Relaxed point defects in Ca2Rh2As (C2/c)

Each is one defect in a periodic cell, named by the atoms that it adds and removes. Nearby atoms may have rearranged, and its site needn't be the most stable one. Unless it was free, the lattice is the bulk crystal's, which may come from another functional.

One Ca vacancy (As12Ca23Rh24), relaxed in r2SCAN:
59
Lattice="-9.7007 0 0.0442 -4.8503 8.4633 0.0221 3.073 0 -14.865" pbc="T T T"
Rh -5.39 0.719 -14.801
Rh -0.571 3.586 -14.817
Rh -5.416 6.379 -14.803
Ca -5.376 3.465 -13.652
Ca -10.186 6.459 -13.667
Ca -0.808 0.676 -13.619
As -7.018 0.574 -12.964
As -2.188 3.397 -12.993
As -6.997 6.17 -12.943
Ca -8.616 3.552 -12.179
Ca -3.756 6.378 -12.197
Rh 1.071 0.735 -11.183
Rh -1.286 2.125 -11.101
Rh -3.71 3.623 -11.127
Rh -6.179 4.835 -11.063
Rh -8.629 6.394 -11.1
Rh -11.017 7.652 -11.065
Ca -5.918 1.914 -10.231
Ca -6.311 7.808 -10.089
Ca -1.314 4.894 -10.037
As -2.877 2.258 -9.256
As -2.921 7.873 -9.29
As -7.796 5.049 -9.244
Ca 0.411 2.112 -8.593
Ca -4.54 4.911 -8.539
Ca -9.389 7.702 -8.441
Rh -4.536 7.727 -7.463
Rh -6.923 0.773 -7.405
Rh -4.522 2.079 -7.444
Rh -2.071 3.611 -7.37
Rh -9.386 4.902 -7.385
Rh -6.935 6.433 -7.397
Ca -2.074 0.793 -6.338
Ca -6.938 3.587 -6.31
Ca -11.82 6.412 -6.261
As -3.703 3.437 -5.554
As -8.543 0.616 -5.546
As -8.531 6.276 -5.527
Ca -5.303 0.768 -4.801
Ca -10.141 3.584 -4.756
Ca -5.302 6.426 -4.802
Rh -0.466 0.775 -3.734
Rh -2.866 2.071 -3.67
Rh -5.314 3.604 -3.715
Rh -7.702 4.899 -3.658
Rh -10.159 6.409 -3.688
Rh -12.577 7.714 -3.625
Ca -7.743 2.086 -2.55
Ca -2.874 4.884 -2.593
Ca -7.725 7.718 -2.573
As -4.496 2.232 -1.835
As -9.318 5.031 -1.818
As -4.489 7.886 -1.825
Ca -10.921 7.69 -1.073
Ca -1.276 2.019 -1.02
Ca -6.068 4.887 -1.037
Rh -6.096 2.045 -0.016
Rh -10.918 4.845 0.03
Rh -6.113 7.691 0.02
